Relaxed crystal structures

CaPd6In6 (Immm), relaxed in r2SCAN:
{"group": "Immm", "cell": {"a": 5.623, "b": 9.085, "c": 9.742}, "sites": [["Ca", "2a", 0, 0, 0], ["Pd", "4h", 0, 0.2597, 0.5], ["Pd", "8k", 0.25, 0.25, 0.25], ["In", "4g", 0, 0.3377, 0], ["In", "4i", 0, 0, 0.3409], ["In", "4j", 0.5, 0, 0.1766]]}

Pd8ZnSb2 (Immm), relaxed in r2SCAN:
{"group": "Immm", "cell": {"a": 4.14, "b": 7.375, "c": 11.747}, "sites": [["Pd", "4g", 0, 0.2979, 0], ["Pd", "4i", 0, 0, 0.14], ["Pd", "8l", 0, 0.232, 0.3406], ["Zn", "2b", 0, 0.5, 0.5], ["Sb", "4j", 0.5, 0, 0.3138]]}

Pd8ZnSb2 (R-3c), relaxed in r2SCAN:
{"group": "R-3c", "cell": {"a": 7.588, "c": 42.423}, "sites": [["Sb", "6b", 0, 0, 0], ["Sb", "18e", 0.3156, 0, 0.25], ["Zn", "12c", 0, 0, 0.1564], ["Pd", "12c", 0, 0, 0.0627], ["Pd", "12c", 0, 0, 0.2176], ["Pd", "36f", 0.592, 0.9293, 0.2826], ["Pd", "36f", 0.6967, 0.6789, 0.3165]]}

Pd6Ag5Sb (Immm), relaxed in r2SCAN:
{"group": "Immm", "cell": {"a": 4.306, "b": 7.183, "c": 12.721}, "sites": [["Pd", "4g", 0, 0.2741, 0], ["Pd", "8l", 0, 0.2359, 0.3393], ["Ag", "2b", 0, 0.5, 0.5], ["Ag", "4i", 0, 0, 0.1595], ["Ag", "4j", 0.5, 0, 0.3143], ["Sb", "2c", 0.5, 0.5, 0]]}

YPdAg (Pnma), relaxed in r2SCAN:
{"group": "Pnma", "cell": {"a": 7.198, "b": 3.961, "c": 8.652}, "sites": [["Y", "4c", 0.0619, 0.25, 0.6899], ["Ag", "4c", 0.1242, 0.25, 0.0664], ["Pd", "4c", 0.7277, 0.25, 0.1231]]}
